Relaxed point defects in Hf3Si21N32 (P-6)

Each is one defect in a periodic cell, named by the atoms that it adds and removes. Nearby atoms may have rearranged, and its site needn't be the most stable one. Unless it was free, the lattice is the bulk crystal's, which may come from another functional.

One interstitial Si atom (Hf9N96Si64, charge +4), loosely relaxed in r2SCAN:
169
Lattice="0 0 -8.8307 7.6932 -13.325 0 -7.6932 -13.325 0" pbc="T T T"
N -5.028 -17.589 -8.827
Si 4.206 -17.599 -8.828
Si -3.435 -16.954 -8.828
N 4.048 -15.863 -8.828
Si 2.459 -15.22 -8.801
Si -5.336 -14.717 -8.829
Si 5.326 -14.665 -8.83
Si -2.274 -14.216 -8.825
N 2.701 -13.513 -8.806
N -1.685 -10.88 -8.827
Hf -1.739 -8.442 -8.823
Hf 1.253 -7.64 -8.83
N 0.82 -24.378 -7.36
N 1.125 -20.195 -7.36
Si -1.449 -18.751 -7.36
Si 1.593 -18.518 -7.36
N 0.005 -17.752 -7.36
N -2.656 -17.487 -7.36
Si -0.134 -16.008 -7.36
N 1.565 -15.579 -7.36
N -6.138 -15.214 -7.36
N 5.296 -13.717 -7.36
N -2.253 -13.246 -7.36
Si 2.648 -12.566 -7.361
Si -5.456 -12.067 -7.36
Si 5.468 -11.984 -7.36
N 1.156 -11.74 -7.361
Si -2.468 -11.505 -7.36
N 3.863 -11.36 -7.36
N -4.105 -10.997 -7.36
Si 3.477 -9.678 -7.36
Si -4.533 -9.319 -7.36
N -0.006 -9.032 -7.36
N 4.884 -8.624 -7.36
N -3.041 -8.488 -7.36
N 1.851 -6.487 -7.361
Si -1.039 -5.49 -7.36
N -2.652 -4.779 -7.36
Si 1.885 -4.774 -7.36
N 0.213 -4.303 -7.36
Si -0.03 -2.595 -7.36
Si 0.014 -23.898 -5.884
N -0.363 -22.186 -5.885
N 2.339 -22.227 -5.888
Si -1.941 -21.471 -5.89
Si 1.017 -21.131 -5.889
N -1.637 -19.712 -5.883
N 2.523 -18.177 -5.887
N -5.028 -17.589 -5.893
Si 4.206 -17.599 -5.892
Si -3.435 -16.954 -5.892
N 4.048 -15.863 -5.892
N -0.86 -15.317 -5.889
N -3.662 -15.236 -5.886
Si 2.459 -15.22 -5.919
Si -5.336 -14.717 -5.891
Si 5.326 -14.665 -5.891
Si -2.274 -14.216 -5.895
N 2.701 -13.513 -5.915
N -5.393 -12.99 -5.887
N 6.208 -11.462 -5.878
N -1.685 -10.88 -5.893
Hf 0.414 -10.654 -5.887
N 2.53 -9.383 -5.878
Hf -1.74 -8.442 -5.897
Hf 1.254 -7.64 -5.892
N -0.866 -6.478 -5.89
N -0.85 -2.155 -5.881
Si -0.08 -15.988 -4.485
Si 2.637 -12.607 -4.487
N 0.826 -24.379 -4.411
N 1.121 -20.182 -4.415
Si -1.449 -18.747 -4.415
Si 1.599 -18.51 -4.419
N 0.003 -17.72 -4.393
N -2.643 -17.467 -4.411
N 1.602 -15.579 -4.435
N -6.122 -15.22 -4.415
N 5.233 -13.712 -4.404
N -2.264 -13.214 -4.424
Si -5.45 -12.066 -4.417
Si 5.439 -11.976 -4.416
Si -2.466 -11.465 -4.421
N 3.791 -11.37 -4.398
N -4.106 -10.986 -4.414
Si 3.468 -9.649 -4.413
Si -4.537 -9.311 -4.417
N 0.016 -8.97 -4.408
N 4.889 -8.636 -4.414
N -3.043 -8.484 -4.425
N 1.88 -6.465 -4.443
Si -1.031 -5.482 -4.429
N -2.646 -4.784 -4.421
Si 1.891 -4.756 -4.426
N 0.22 -4.299 -4.42
Si -0.018 -2.595 -4.42
N 0.907 -12.09 -4.295
Si 0.01 -23.898 -2.945
N -0.361 -22.185 -2.945
N 2.342 -22.217 -2.944
Si -1.937 -21.472 -2.945
Si 1.015 -21.128 -2.944
N -1.638 -19.712 -2.945
N 2.524 -18.13 -2.945
N -5.033 -17.586 -2.945
Si 4.237 -17.619 -2.945
Si -3.439 -16.971 -2.945
N 4.093 -15.875 -2.944
Si 2.485 -15.393 -2.945
N -3.628 -15.245 -2.945
N -0.593 -14.906 -2.945
Si -5.331 -14.722 -2.945
Si 5.361 -14.662 -2.945
Si -2.344 -14.123 -2.945
N 2.451 -13.584 -2.945
Si 0.645 -13.231 -2.944
N -5.369 -12.996 -2.945
N 6.188 -11.447 -2.945
N -1.667 -10.873 -2.945
Hf 0.42 -10.404 -2.942
N 2.513 -9.355 -2.945
Hf -1.781 -8.377 -2.945
Hf 1.263 -7.538 -2.945
N -0.852 -6.454 -2.945
N -0.83 -2.149 -2.945
N 0.907 -12.092 -1.593
N 0.826 -24.379 -1.479
N 1.121 -20.182 -1.474
Si -1.449 -18.747 -1.475
Si 1.599 -18.51 -1.471
N 0.003 -17.72 -1.497
N -2.643 -17.467 -1.479
N 1.602 -15.579 -1.455
N -6.122 -15.22 -1.475
N 5.233 -13.712 -1.485
N -2.265 -13.214 -1.465
Si -5.45 -12.066 -1.473
Si 5.44 -11.976 -1.474
Si -2.466 -11.466 -1.469
N 3.791 -11.37 -1.492
N -4.106 -10.986 -1.475
Si 3.467 -9.649 -1.477
Si -4.537 -9.311 -1.472
N 0.014 -8.968 -1.481
N 4.889 -8.636 -1.476
N -3.043 -8.485 -1.465
Si -1.031 -5.482 -1.462
N -2.646 -4.784 -1.469
Si 1.891 -4.756 -1.464
N 0.22 -4.299 -1.47
Si -0.019 -2.595 -1.47
Si -0.08 -15.988 -1.405
Si 2.638 -12.608 -1.403
N 1.88 -6.465 -1.447
Si 0.014 -23.898 -0.006
N -0.363 -22.186 -0.005
N 2.339 -22.227 -0.001
Si -1.942 -21.471 0
Si 1.017 -21.131 0
N -1.637 -19.713 -0.007
N 2.523 -18.177 -0.002
N -0.86 -15.317 -0.001
N -3.662 -15.237 -0.005
N -5.393 -12.991 -0.002
N 6.208 -11.461 -0.012
Hf 0.414 -10.652 -0.006
N 2.53 -9.382 -0.011
N -0.866 -6.478 -0.001
N -0.85 -2.155 -0.009

One interstitial Si atom (Hf9N96Si64, charge +3, atomic moments summing to 0.6 μB), loosely relaxed in r2SCAN:
169
Lattice="0 0 -8.8307 7.6932 -13.325 0 -7.6932 -13.325 0" pbc="T T T"
Si -1.902 -21.493 -8.828
N -5.076 -17.553 -8.823
Si -3.456 -16.986 -8.828
Si 2.39 -15.191 -8.82
Si -2.272 -14.262 -8.829
N 2.685 -13.484 -8.815
Hf -1.725 -8.413 -8.826
Hf 1.261 -7.616 -8.83
N 0.864 -24.4 -7.36
N 1.163 -20.223 -7.36
Si -1.453 -18.778 -7.36
Si 1.583 -18.532 -7.36
N -0.004 -17.781 -7.36
N -2.694 -17.548 -7.36
Si -0.162 -16.038 -7.36
N 1.521 -15.55 -7.36
N -6.17 -15.2 -7.36
N 5.26 -13.706 -7.36
N -2.241 -13.286 -7.36
Si 2.649 -12.547 -7.36
Si -5.415 -12.091 -7.36
Si 5.481 -11.979 -7.36
N 1.173 -11.695 -7.36
Si -2.427 -11.543 -7.36
N 3.878 -11.345 -7.36
N -4.063 -11.024 -7.36
Si 3.498 -9.66 -7.36
Si -4.498 -9.351 -7.36
N 0.008 -8.973 -7.36
N 4.926 -8.646 -7.36
N -3.023 -8.5 -7.36
N 1.826 -6.449 -7.36
Si -1.079 -5.457 -7.36
N -2.685 -4.739 -7.36
Si 1.841 -4.74 -7.36
N 0.172 -4.272 -7.36
Si -0.069 -2.567 -7.36
Si 0.058 -23.919 -5.888
N 2.371 -22.27 -5.889
N -0.325 -22.211 -5.888
Si -1.902 -21.493 -5.892
Si 1.058 -21.162 -5.889
N -1.621 -19.746 -5.889
N 2.504 -18.178 -5.887
N -5.076 -17.553 -5.897
Si 4.167 -17.571 -5.891
Si -3.456 -16.986 -5.892
N 3.99 -15.838 -5.883
N -0.904 -15.397 -5.888
N -3.677 -15.267 -5.887
Si 2.39 -15.191 -5.9
Si -5.346 -14.736 -5.89
Si 5.275 -14.651 -5.891
Si -2.271 -14.262 -5.891
N 2.685 -13.484 -5.905
N -5.363 -13.009 -5.887
N 6.253 -11.481 -5.885
N -1.649 -10.915 -5.888
Hf 0.432 -10.615 -5.883
N 2.563 -9.336 -5.88
Hf -1.725 -8.413 -5.895
Hf 1.26 -7.616 -5.892
N -0.905 -6.438 -5.89
N -0.895 -2.132 -5.883
Si 2.707 -12.548 -4.489
N 1.864 -6.42 -4.452
N 0.871 -24.397 -4.416
N 1.168 -20.224 -4.415
Si -1.457 -18.783 -4.418
Si 1.585 -18.537 -4.42
N -0.005 -17.789 -4.415
N -2.693 -17.545 -4.416
Si -0.173 -16.059 -4.433
N 1.514 -15.547 -4.418
N -6.164 -15.206 -4.418
N 5.204 -13.693 -4.406
N -2.231 -13.282 -4.412
Si -5.408 -12.09 -4.416
Si 5.483 -11.966 -4.416
Si -2.413 -11.529 -4.411
N 3.864 -11.321 -4.403
N -4.053 -11.022 -4.41
Si 3.498 -9.616 -4.414
Si -4.5 -9.351 -4.418
N 0.015 -8.892 -4.415
N 4.934 -8.641 -4.414
N -3.028 -8.491 -4.425
Si -1.071 -5.447 -4.429
N -2.681 -4.743 -4.418
Si 1.851 -4.714 -4.427
N 0.18 -4.268 -4.421
Si -0.062 -2.567 -4.421
N 1.068 -11.875 -4.302
Si 0.063 -23.916 -2.945
N 2.374 -22.268 -2.945
N -0.321 -22.21 -2.945
Si -1.895 -21.491 -2.945
Si 1.061 -21.162 -2.945
N -1.622 -19.745 -2.945
N 2.503 -18.154 -2.945
N -5.08 -17.56 -2.944
Si 4.184 -17.583 -2.945
Si -3.461 -16.995 -2.945
N 4.015 -15.838 -2.945
N -0.896 -15.387 -2.944
N -3.682 -15.275 -2.945
Si 2.402 -15.312 -2.945
Si -5.35 -14.738 -2.945
Si 5.304 -14.649 -2.945
Si -2.297 -14.259 -2.945
N 2.497 -13.501 -2.945
N -5.36 -13.011 -2.945
Si 0.697 -12.993 -2.945
N 6.25 -11.473 -2.945
N -1.603 -10.911 -2.945
Hf 0.465 -10.298 -2.944
N 2.547 -9.29 -2.945
Hf -1.772 -8.341 -2.945
Hf 1.267 -7.479 -2.945
N -0.881 -6.412 -2.945
N -0.88 -2.128 -2.945
N 1.068 -11.876 -1.587
N 0.871 -24.397 -1.474
N 1.168 -20.224 -1.474
Si -1.458 -18.783 -1.472
Si 1.586 -18.536 -1.469
N -0.005 -17.789 -1.474
N -2.693 -17.545 -1.473
Si -0.173 -16.059 -1.456
N 1.514 -15.547 -1.471
N -6.164 -15.206 -1.472
N 5.204 -13.693 -1.484
N -2.231 -13.281 -1.477
Si -5.408 -12.09 -1.474
Si 5.484 -11.966 -1.474
Si -2.413 -11.528 -1.479
N 3.864 -11.321 -1.487
N -4.053 -11.022 -1.48
Si 3.498 -9.616 -1.476
Si -4.5 -9.351 -1.472
N 0.014 -8.892 -1.474
N 4.934 -8.641 -1.475
N -3.028 -8.492 -1.465
Si -1.071 -5.446 -1.461
N -2.681 -4.743 -1.472
Si 1.851 -4.714 -1.462
N 0.179 -4.268 -1.469
Si -0.062 -2.567 -1.47
Si 2.708 -12.548 -1.4
N 1.864 -6.42 -1.439
Si 0.058 -23.919 -0.002
N 2.371 -22.27 -0.001
N -0.325 -22.211 -0.002
Si 1.058 -21.162 0
N -1.621 -19.746 -0.001
N 2.504 -18.178 -0.002
Si 4.167 -17.571 0.001
N 3.99 -15.838 -0.006
N -0.904 -15.397 -0.001
N -3.677 -15.267 -0.004
Si -5.346 -14.736 0
Si 5.275 -14.651 0.001
N -5.363 -13.008 -0.003
N 6.253 -11.481 -0.005
N -1.649 -10.915 -0.001
Hf 0.432 -10.615 -0.007
N 2.563 -9.336 -0.01
N -0.905 -6.438 0
N -0.895 -2.132 -0.007

N in place of one Hf atom (Hf8N97Si63, charge +1), loosely relaxed in r2SCAN:
168
Lattice="0 0 -8.8307 7.6932 -13.325 0 -7.6932 -13.325 0" pbc="T T T"
N -5.119 -17.595 -8.829
N -0.917 -6.335 -8.83
N -3.012 -8.441 -7.681
N 0.927 -24.357 -7.361
N -2.703 -21.966 -7.357
N 1.203 -20.2 -7.363
Si -1.446 -18.771 -7.358
Si 1.583 -18.491 -7.36
N 4.969 -18.031 -7.36
N -0.007 -17.766 -7.36
N -2.727 -17.585 -7.359
Si -0.151 -16.016 -7.358
N 1.521 -15.514 -7.36
N -6.186 -15.204 -7.359
N 5.312 -13.691 -7.36
Si 2.631 -12.497 -7.369
Si -5.391 -12.109 -7.356
Si 5.486 -11.957 -7.361
N 1.163 -11.658 -7.399
Si -2.377 -11.611 -7.367
N 3.9 -11.314 -7.37
N -4.029 -11.038 -7.361
Si 3.512 -9.622 -7.391
Si -4.543 -9.424 -7.389
N 1.781 -6.495 -7.39
Si 1.819 -4.816 -7.356
Si -0.079 -2.584 -7.354
N -2.292 -13.354 -7.345
N 0.087 -8.919 -7.265
Si -1.135 -5.434 -7.345
N 0.156 -4.288 -7.331
Hf -1.592 -8.409 -5.984
Si 0.087 -23.914 -5.885
N -0.241 -22.199 -5.894
N 2.511 -22.192 -5.9
Si -1.844 -21.496 -5.893
Si 1.125 -21.135 -5.889
N -1.576 -19.744 -5.888
N 2.496 -18.153 -5.889
N -5.114 -17.594 -5.89
Si 4.148 -17.522 -5.885
Si -3.494 -17.032 -5.885
N 3.984 -15.8 -5.888
N -0.915 -15.415 -5.884
N -3.703 -15.311 -5.877
Si 2.386 -15.119 -5.89
Si -5.36 -14.759 -5.883
Si 5.286 -14.633 -5.889
Si -2.292 -14.303 -5.877
N 2.717 -13.438 -5.899
N -5.357 -13.02 -5.884
N 6.303 -11.477 -5.893
N -1.65 -10.954 -5.905
Hf 0.474 -10.622 -5.895
N 2.673 -9.311 -5.872
Hf 1.36 -7.689 -5.895
N -1.017 -6.411 -5.897
N -0.906 -2.17 -5.887
N 0.919 -24.363 -4.416
N -2.668 -21.979 -4.416
N 1.22 -20.208 -4.416
Si -1.443 -18.776 -4.416
Si 1.589 -18.498 -4.416
N 4.975 -18.026 -4.416
N -0.002 -17.771 -4.416
N -2.722 -17.588 -4.416
Si -0.146 -16.02 -4.415
N 1.525 -15.511 -4.416
N -6.192 -15.213 -4.416
N 5.315 -13.699 -4.416
N -2.267 -13.317 -4.416
Si 2.681 -12.525 -4.416
Si -5.381 -12.083 -4.417
Si 5.524 -11.977 -4.416
N 1.233 -11.67 -4.414
Si -2.384 -11.559 -4.416
N 3.941 -11.342 -4.416
N -4.031 -11.025 -4.416
Si 3.582 -9.661 -4.415
Si -4.347 -9.329 -4.416
N -0.049 -8.83 -4.418
N -2.861 -8.537 -4.417
N 1.829 -6.47 -4.415
Si -1.141 -5.468 -4.416
Si 1.815 -4.79 -4.416
N 0.147 -4.305 -4.416
Si -0.087 -2.6 -4.416
N -3.702 -15.31 -2.955
Si -5.359 -14.76 -2.95
Si -2.291 -14.303 -2.954
N 2.672 -9.312 -2.96
Si 0.087 -23.914 -2.947
N -0.242 -22.2 -2.938
N 2.51 -22.191 -2.934
Si -1.845 -21.496 -2.938
Si 1.125 -21.135 -2.944
N -1.576 -19.744 -2.943
N 2.496 -18.153 -2.943
N -5.113 -17.593 -2.94
Si 4.148 -17.522 -2.947
Si -3.493 -17.031 -2.946
N 3.984 -15.8 -2.942
N -0.915 -15.415 -2.947
Si 2.386 -15.12 -2.941
Si 5.287 -14.634 -2.943
N 2.717 -13.439 -2.934
N -5.357 -13.02 -2.948
N 6.303 -11.477 -2.938
N -1.649 -10.952 -2.927
Hf 0.474 -10.618 -2.931
Hf 1.359 -7.687 -2.93
N -1.015 -6.41 -2.934
N -0.905 -2.17 -2.945
Hf -1.592 -8.41 -2.848
N 0.085 -8.917 -1.572
N 0.928 -24.358 -1.472
N 1.202 -20.2 -1.469
Si -1.446 -18.771 -1.473
Si 1.583 -18.49 -1.472
N 4.97 -18.031 -1.471
N -0.007 -17.765 -1.471
N -2.727 -17.586 -1.471
Si -0.152 -16.016 -1.473
N 1.521 -15.514 -1.472
N -6.185 -15.204 -1.473
N 5.311 -13.692 -1.471
N -2.292 -13.353 -1.486
Si 2.632 -12.498 -1.462
Si -5.391 -12.109 -1.477
Si 5.487 -11.957 -1.471
Si -2.376 -11.61 -1.464
N 3.901 -11.315 -1.461
N -4.029 -11.039 -1.472
N 4.989 -8.641 -1.474
Si -1.132 -5.433 -1.485
Si 1.818 -4.812 -1.473
N 0.156 -4.287 -1.498
Si -0.079 -2.585 -1.478
N 1.162 -11.663 -1.434
Si 3.511 -9.622 -1.44
Si -4.544 -9.425 -1.445
N 1.782 -6.491 -1.441
N -3.011 -8.443 -1.151
Si 0.076 -23.908 -0.001
N 2.353 -22.273 -0.002
N -0.295 -22.2 -0.001
Si -1.884 -21.487 -0.001
Si 1.045 -21.12 -0.001
N -1.577 -19.74 0
N 2.497 -18.15 -0.001
Si 4.148 -17.517 -0.001
Si -3.494 -17.03 0
N 3.982 -15.797 0
N -0.915 -15.411 0
N -3.702 -15.311 0
Si 2.384 -15.119 0
Si -5.354 -14.763 0
Si 5.281 -14.63 0
Si -2.292 -14.302 0
N 2.713 -13.439 0
N -5.357 -13.023 -0.001
N 6.296 -11.477 -0.001
N -1.655 -11.093 0
Hf 0.334 -10.518 -0.004
N 2.588 -9.243 0
N -2.591 -8.147 -0.001
Hf 0.942 -7.618 -0.002
N -0.902 -2.174 -0.001

N in place of one Hf atom (Hf8N97Si63, charge -1), loosely relaxed in r2SCAN:
168
Lattice="0 0 -8.8307 7.6932 -13.325 0 -7.6932 -13.325 0" pbc="T T T"
N -2.951 -8.623 -7.669
N 0.918 -24.381 -7.359
N -2.693 -21.963 -7.358
N 1.212 -20.205 -7.363
Si -1.439 -18.775 -7.358
Si 1.59 -18.497 -7.36
N 4.965 -17.985 -7.359
N -0.001 -17.767 -7.359
N -2.723 -17.596 -7.358
Si -0.149 -16.018 -7.359
N 1.518 -15.504 -7.359
N -6.183 -15.196 -7.358
N 5.302 -13.67 -7.358
Si 2.618 -12.475 -7.369
Si -5.393 -12.123 -7.356
Si 5.479 -11.939 -7.361
Si -2.38 -11.626 -7.372
N 1.157 -11.639 -7.394
N 3.896 -11.303 -7.368
N -4.038 -11.07 -7.362
Si 3.502 -9.605 -7.403
Si -4.497 -9.425 -7.404
N 1.748 -6.489 -7.401
Si -1.129 -5.398 -7.371
Si 1.796 -4.81 -7.361
Si -0.082 -2.569 -7.354
N -2.3 -13.376 -7.345
N 0.16 -4.248 -7.321
N 0.089 -8.916 -7.245
Hf -1.614 -8.373 -5.998
Si 0.093 -23.918 -5.887
N -0.23 -22.201 -5.895
N 2.523 -22.207 -5.905
Si -1.834 -21.502 -5.896
Si 1.149 -21.15 -5.892
N -1.563 -19.747 -5.888
N 2.498 -18.145 -5.889
N -5.115 -17.606 -5.89
Si 4.151 -17.5 -5.887
Si -3.5 -17.049 -5.886
N 3.976 -15.778 -5.885
N -0.916 -15.425 -5.884
N -3.704 -15.328 -5.876
Si 2.383 -15.099 -5.89
Si -5.36 -14.77 -5.882
Si 5.281 -14.612 -5.89
Si -2.299 -14.318 -5.879
N 2.705 -13.421 -5.898
N -5.359 -13.033 -5.879
N 6.298 -11.463 -5.891
N -1.653 -10.993 -5.902
Hf 0.445 -10.605 -5.889
N 2.693 -9.294 -5.873
Hf 1.366 -7.69 -5.91
N -1.035 -6.382 -5.904
N -0.909 -2.138 -5.885
N 0.916 -24.378 -4.416
N -2.652 -21.98 -4.416
N 1.236 -20.217 -4.416
Si -1.435 -18.781 -4.416
Si 1.598 -18.505 -4.416
N 4.97 -17.998 -4.416
N 0.006 -17.775 -4.416
N -2.719 -17.602 -4.416
Si -0.144 -16.025 -4.416
N 1.52 -15.501 -4.416
N -6.191 -15.222 -4.416
N 5.303 -13.679 -4.416
N -2.28 -13.339 -4.416
Si 2.667 -12.503 -4.416
Si -5.378 -12.092 -4.416
Si 5.513 -11.959 -4.416
N 1.222 -11.656 -4.414
Si -2.387 -11.576 -4.416
N 3.935 -11.33 -4.416
N -4.033 -11.034 -4.416
Si 3.583 -9.647 -4.416
Si -4.343 -9.333 -4.416
N -0.028 -8.847 -4.416
N -2.864 -8.532 -4.415
N 1.809 -6.471 -4.415
Si -1.142 -5.45 -4.416
Si 1.799 -4.795 -4.416
N 0.14 -4.292 -4.416
Si -0.095 -2.595 -4.416
N -3.704 -15.328 -2.957
Si -2.299 -14.318 -2.953
N -5.359 -13.033 -2.952
N 2.692 -9.294 -2.958
Si 0.093 -23.918 -2.944
N -0.23 -22.201 -2.937
N 2.523 -22.207 -2.926
Si -1.834 -21.502 -2.936
Si 1.149 -21.15 -2.94
N -1.563 -19.747 -2.943
N 2.498 -18.146 -2.943
N -5.114 -17.606 -2.941
Si 4.151 -17.5 -2.945
Si -3.5 -17.049 -2.946
N 3.977 -15.778 -2.946
N -0.916 -15.425 -2.948
Si 2.383 -15.1 -2.941
Si -5.36 -14.77 -2.95
Si 5.282 -14.612 -2.942
N 2.706 -13.421 -2.934
N 6.298 -11.463 -2.941
N -1.653 -10.993 -2.93
Hf 0.444 -10.603 -2.938
Hf 1.365 -7.69 -2.919
N -1.035 -6.382 -2.928
N -0.908 -2.138 -2.947
Hf -1.613 -8.373 -2.832
N 0.087 -8.915 -1.588
N 0.918 -24.382 -1.472
N -2.694 -21.964 -1.473
N 1.212 -20.205 -1.469
Si -1.439 -18.775 -1.473
Si 1.59 -18.497 -1.472
N 4.966 -17.985 -1.473
N -0.001 -17.767 -1.472
N -2.723 -17.596 -1.473
Si -0.149 -16.019 -1.473
N 1.518 -15.505 -1.473
N -6.183 -15.196 -1.474
N 5.303 -13.67 -1.473
N -2.3 -13.376 -1.487
Si 2.62 -12.476 -1.463
Si -5.393 -12.123 -1.475
Si 5.479 -11.94 -1.47
Si -2.379 -11.626 -1.46
N 3.897 -11.302 -1.463
N -4.037 -11.07 -1.469
Si -1.129 -5.398 -1.461
Si 1.797 -4.809 -1.47
N 0.16 -4.248 -1.51
Si -0.082 -2.569 -1.477
N 1.158 -11.641 -1.439
Si 3.5 -9.605 -1.428
Si -4.497 -9.425 -1.427
N 1.749 -6.487 -1.431
N -2.952 -8.623 -1.163
Si 0.083 -23.909 -0.001
N 2.355 -22.286 0
N -0.289 -22.199 -0.001
Si -1.877 -21.489 -0.001
Si 1.071 -21.14 0
N -1.568 -19.74 0
N 2.495 -18.139 -0.001
N -5.119 -17.6 0
Si 4.147 -17.493 -0.001
Si -3.503 -17.048 0
N 3.977 -15.77 0
N -0.915 -15.421 -0.001
N -3.702 -15.328 -0.001
Si 2.381 -15.097 -0.001
Si -5.357 -14.772 -0.001
Si 5.285 -14.607 0
Si -2.296 -14.316 -0.001
N 2.695 -13.42 0
N -5.362 -13.037 -0.001
N 6.291 -11.461 0
N -1.628 -11.151 0
Hf 0.35 -10.481 -0.005
N 2.582 -9.242 0
N -2.357 -8.449 -0.001
Hf 0.727 -7.524 -0.004
N -0.934 -6.25 -0.001
N -0.903 -2.139 0

N in place of one Hf atom (Hf8N97Si63, charge -3), loosely relaxed in r2SCAN:
168
Lattice="0 0 -8.8307 7.6932 -13.325 0 -7.6932 -13.325 0" pbc="T T T"
N -2.171 -8.525 -8.83
N -2.877 -8.547 -7.632
N 0.911 -24.405 -7.359
N -2.661 -21.971 -7.36
N 1.23 -20.21 -7.363
Si -1.438 -18.78 -7.36
Si 1.593 -18.503 -7.36
N -0.001 -17.769 -7.36
N -2.731 -17.609 -7.361
Si -0.152 -16.02 -7.359
N 1.51 -15.49 -7.359
N -6.192 -15.187 -7.36
N 5.309 -13.662 -7.357
Si 2.607 -12.454 -7.368
Si -5.375 -12.107 -7.359
Si 5.479 -11.929 -7.36
Si -2.382 -11.63 -7.368
N 1.154 -11.639 -7.389
N 3.903 -11.3 -7.362
N -4.029 -11.061 -7.365
Si 3.508 -9.597 -7.409
Si -4.372 -9.369 -7.403
N 1.654 -6.503 -7.438
Si 1.759 -4.84 -7.368
Si -0.091 -2.561 -7.353
N 4.944 -17.943 -7.349
N -2.321 -13.395 -7.34
Si -1.161 -5.375 -7.345
N 0.143 -4.229 -7.31
N 0.1 -8.939 -7.234
Hf -1.647 -8.414 -6.012
Si 0.105 -23.923 -5.891
N -0.211 -22.203 -5.894
N 2.535 -22.226 -5.91
Si -1.815 -21.51 -5.896
Si 1.181 -21.165 -5.895
N -1.556 -19.749 -5.889
N 2.487 -18.132 -5.886
N -5.13 -17.627 -5.9
Si 4.141 -17.485 -5.879
Si -3.522 -17.07 -5.889
N 3.966 -15.763 -5.877
N -0.924 -15.436 -5.884
N -3.716 -15.348 -5.875
Si 2.377 -15.079 -5.889
Si -5.368 -14.772 -5.885
Si 5.275 -14.6 -5.887
Si -2.314 -14.332 -5.879
N 2.717 -13.41 -5.898
N -5.354 -13.038 -5.883
N 6.302 -11.455 -5.889
N -1.656 -11.027 -5.895
Hf 0.424 -10.585 -5.885
N 2.724 -9.27 -5.878
Hf 1.346 -7.699 -5.92
N -1.033 -6.37 -5.905
N -0.915 -2.127 -5.881
N 0.917 -24.392 -4.416
N -2.626 -21.983 -4.416
N 1.247 -20.222 -4.416
Si -1.439 -18.785 -4.416
Si 1.593 -18.511 -4.416
N 4.964 -17.985 -4.416
N 0.001 -17.777 -4.416
N -2.733 -17.617 -4.416
Si -0.148 -16.027 -4.416
N 1.509 -15.487 -4.416
N -6.198 -15.221 -4.416
N 5.306 -13.666 -4.416
N -2.296 -13.363 -4.416
Si 2.657 -12.484 -4.416
Si -5.375 -12.103 -4.416
Si 5.509 -11.944 -4.416
N 1.215 -11.665 -4.415
Si -2.388 -11.592 -4.416
N 3.935 -11.317 -4.416
N -4.035 -11.056 -4.416
Si 3.585 -9.63 -4.415
Si -4.339 -9.352 -4.416
N 0.048 -8.844 -4.415
N -2.865 -8.581 -4.416
N 1.849 -6.489 -4.415
Si -1.143 -5.473 -4.416
Si 1.79 -4.824 -4.416
N 0.137 -4.295 -4.416
Si -0.101 -2.605 -4.416
Si 4.141 -17.485 -2.953
N 3.966 -15.763 -2.954
N -3.716 -15.348 -2.957
Si -2.314 -14.332 -2.952
N 2.724 -9.27 -2.953
N -0.915 -2.127 -2.951
Si 0.105 -23.923 -2.941
N -0.21 -22.203 -2.938
N 2.536 -22.225 -2.922
Si -1.815 -21.51 -2.935
Si 1.181 -21.165 -2.937
N -1.556 -19.749 -2.943
N 2.487 -18.132 -2.946
N -5.13 -17.626 -2.931
Si -3.521 -17.069 -2.942
N -0.924 -15.436 -2.948
Si 2.377 -15.079 -2.943
Si -5.367 -14.772 -2.947
Si 5.275 -14.6 -2.945
N 2.718 -13.41 -2.934
N -5.354 -13.037 -2.948
N 6.302 -11.455 -2.942
N -1.656 -11.026 -2.937
Hf 0.424 -10.585 -2.944
Hf 1.345 -7.698 -2.91
N -1.033 -6.37 -2.928
Hf -1.648 -8.414 -2.819
N 0.098 -8.938 -1.599
N 0.911 -24.405 -1.472
N -2.662 -21.971 -1.472
N 1.23 -20.21 -1.468
Si -1.438 -18.78 -1.472
Si 1.592 -18.503 -1.472
N 4.944 -17.944 -1.483
N -0.001 -17.769 -1.472
N -2.731 -17.609 -1.471
Si -0.152 -16.02 -1.473
N 1.51 -15.491 -1.473
N -6.192 -15.187 -1.472
N 5.309 -13.662 -1.474
N -2.321 -13.395 -1.492
Si 2.607 -12.455 -1.463
Si -5.375 -12.106 -1.473
Si 5.479 -11.929 -1.471
Si -2.381 -11.63 -1.463
N 3.903 -11.3 -1.47
N -4.029 -11.061 -1.466
Si -1.161 -5.376 -1.487
Si 1.76 -4.839 -1.463
N 0.142 -4.229 -1.522
Si -0.091 -2.561 -1.478
N 1.154 -11.641 -1.443
Si 3.507 -9.597 -1.422
Si -4.371 -9.368 -1.428
N 1.655 -6.502 -1.393
N -2.876 -8.545 -1.198
Si 0.1 -23.916 -0.001
N 2.415 -22.292 0
N -0.251 -22.201 -0.001
Si -1.845 -21.5 -0.001
Si 1.131 -21.163 0
N -1.557 -19.743 0
N 2.486 -18.126 -0.001
N -5.139 -17.615 0
Si 4.141 -17.48 -0.001
Si -3.526 -17.065 -0.001
N 3.967 -15.755 0
N -0.922 -15.428 -0.001
N -3.714 -15.342 -0.001
Si 2.376 -15.076 0
Si -5.363 -14.765 -0.001
Si 5.278 -14.594 -0.001
Si -2.31 -14.321 -0.001
N 2.708 -13.408 0
N -5.35 -13.034 -0.001
N 6.293 -11.452 0
N -1.618 -11.226 0
Hf 0.312 -10.462 -0.003
N 2.615 -9.25 0
Hf 0.5 -7.535 -0.002
N -1.011 -6.152 -0.001
N -0.909 -2.123 -0.001
